Relaxed crystal structures

Sr2CoGe2O7 (P-421m), relaxed in r2SCAN:
{"group": "P-42_1m", "cell": {"a": 8.168, "c": 5.327}, "sites": [["Sr", "4e", 0.1652, 0.6652, 0.4932], ["Co", "2a", 0, 0, 0], ["Ge", "4e", 0.3572, 0.8572, 0.0481], ["O", "2c", 0, 0.5, 0.8189], ["O", "4e", 0.3617, 0.8617, 0.7248], ["O", "8f", 0.0817, 0.1791, 0.7924]]}

Sr2MnGe2O7 (P-421m), relaxed in r2SCAN:
{"group": "P-42_1m", "cell": {"a": 8.281, "c": 5.317}, "sites": [["Sr", "4e", 0.166, 0.666, 0.4939], ["Mn", "2a", 0, 0, 0], ["Ge", "4e", 0.3589, 0.8589, 0.0549], ["O", "2c", 0, 0.5, 0.8137], ["O", "4e", 0.3617, 0.8617, 0.7309], ["O", "8f", 0.0807, 0.1837, 0.7851]]}

Sr2CoAl2O7 (P-421m), relaxed in r2SCAN:
{"group": "P-42_1m", "cell": {"a": 7.959, "c": 5.332}, "sites": [["Sr", "4e", 0.1578, 0.6578, 0.4916], ["Co", "2a", 0, 0, 0], ["Al", "4e", 0.3599, 0.8599, 0.0272], ["O", "2c", 0, 0.5, 0.8348], ["O", "4e", 0.3562, 0.8562, 0.7067], ["O", "8f", 0.0875, 0.1665, 0.8159]]}

Sr2AgSi2O7 (P-421m), relaxed in r2SCAN:
{"group": "P-42_1m", "cell": {"a": 8.44, "c": 5.013}, "sites": [["Sr", "4e", 0.1676, 0.6676, 0.4937], ["Ag", "2a", 0, 0, 0], ["Si", "4e", 0.3684, 0.8684, 0.0493], ["O", "2c", 0, 0.5, 0.8405], ["O", "4e", 0.3655, 0.8655, 0.7309], ["O", "8f", 0.0781, 0.2069, 0.7993]]}

Sr2CoB2O7 (P-421m), relaxed in r2SCAN:
{"group": "P-42_1m", "cell": {"a": 7.522, "c": 5.001}, "sites": [["Sr", "4e", 0.1614, 0.6614, 0.4897], ["Co", "2a", 0, 0, 0], ["B", "4e", 0.3721, 0.8721, 0.0347], ["O", "2c", 0, 0.5, 0.8558], ["O", "4e", 0.358, 0.858, 0.7598], ["O", "8f", 0.0772, 0.1939, 0.8207]]}

Sr2NiAl2O7 (P-421m), relaxed in r2SCAN:
{"group": "P-42_1m", "cell": {"a": 7.936, "c": 5.366}, "sites": [["Sr", "4e", 0.1583, 0.6583, 0.4935], ["Ni", "2a", 0, 0, 0], ["Al", "4e", 0.3595, 0.8595, 0.0232], ["O", "2c", 0, 0.5, 0.8376], ["O", "4e", 0.3572, 0.8572, 0.7046], ["O", "8f", 0.0878, 0.1677, 0.8169]]}

Sr2Be2RuO7 (P-421m), relaxed in r2SCAN:
{"group": "P-42_1m", "cell": {"a": 7.764, "c": 5.149}, "sites": [["Sr", "4e", 0.1529, 0.6529, 0.4951], ["Ru", "2a", 0, 0, 0], ["Be", "4e", 0.3764, 0.8764, 0.011], ["O", "2c", 0, 0.5, 0.8515], ["O", "4e", 0.3502, 0.8502, 0.724], ["O", "8f", 0.0775, 0.173, 0.8066]]}

Sr2Pb2CoO7 (P-421m), relaxed in r2SCAN:
{"group": "P-42_1m", "cell": {"a": 8.484, "c": 5.752}, "sites": [["Sr", "4e", 0.1534, 0.6534, 0.4733], ["Co", "2a", 0, 0, 0], ["Pb", "4e", 0.3449, 0.8449, -0.009], ["O", "2c", 0, 0.5, 0.8118], ["O", "4e", 0.3554, 0.8554, 0.6273], ["O", "8f", 0.1576, 0.1102, 0.855]]}

Sr2Pb2MgO7 (P-421m), no spin, relaxed in r2SCAN:
{"group": "P-42_1m", "cell": {"a": 8.493, "c": 5.771}, "sites": [["Sr", "4e", 0.1612, 0.6612, 0.4805], ["Mg", "2a", 0, 0, 0], ["Pb", "4e", 0.3469, 0.8469, 0.0177], ["O", "2c", 0, 0.5, 0.799], ["O", "4e", 0.3649, 0.8649, 0.6675], ["O", "8f", 0.1073, 0.1456, 0.7971]]}

Sr4IrO7 (P-421m), relaxed in r2SCAN:
{"group": "P-42_1m", "cell": {"a": 8.977, "c": 5.373}, "sites": [["Sr", "8f", 0.0215, 0.2292, 0.1973], ["Ir", "2c", 0, 0.5, 0.7388], ["O", "2a", 0, 0, 0], ["O", "4e", 0.1281, 0.6281, 0.9489], ["O", "4e", 0.1041, 0.6041, 0.4805], ["O", "4e", 0.3479, 0.8479, 0.202]]}

Sr2CoGa2O7 (P-421m), relaxed in r2SCAN:
{"group": "P-42_1m", "cell": {"a": 8.05, "c": 5.427}, "sites": [["Sr", "4e", 0.1585, 0.6585, 0.4903], ["Co", "2a", 0, 0, 0], ["Ga", "4e", 0.3588, 0.8588, 0.0199], ["O", "2c", 0, 0.5, 0.819], ["O", "4e", 0.3581, 0.8581, 0.6925], ["O", "8f", 0.0893, 0.1597, 0.8124]]}

Tl2Sr2CoO7 (P-421m), relaxed in r2SCAN:
{"group": "P-42_1m", "cell": {"a": 8.308, "c": 5.889}, "sites": [["Sr", "4e", 0.1573, 0.6573, 0.4809], ["Co", "2a", 0, 0, 0], ["Tl", "4e", 0.3543, 0.8543, -0.0137], ["O", "2c", 0, 0.5, 0.7923], ["O", "4e", 0.3589, 0.8589, 0.6378], ["O", "8f", 0.1231, 0.1251, 0.8236]]}

Sr2CuGa2O7 (P-421m), relaxed in r2SCAN:
{"group": "P-42_1m", "cell": {"a": 8.046, "c": 5.418}, "sites": [["Sr", "4e", 0.1582, 0.6582, 0.4932], ["Cu", "2a", 0, 0, 0], ["Ga", "4e", 0.3582, 0.8582, 0.0155], ["O", "2c", 0, 0.5, 0.8235], ["O", "4e", 0.3588, 0.8588, 0.6877], ["O", "8f", 0.0874, 0.163, 0.809]]}

Sr2CoGa2O7 (P-421m), relaxed in HSE06:
{"group": "P-42_1m", "cell": {"a": 8.048, "c": 5.453}, "sites": [["Sr", "4e", 0.1582, 0.6582, 0.4893], ["Co", "2a", 0, 0, 0], ["Ga", "4e", 0.3589, 0.8589, 0.0187], ["O", "2c", 0, 0.5, 0.82], ["O", "4e", 0.3579, 0.8579, 0.6929], ["O", "8f", 0.0908, 0.1585, 0.8165]]}
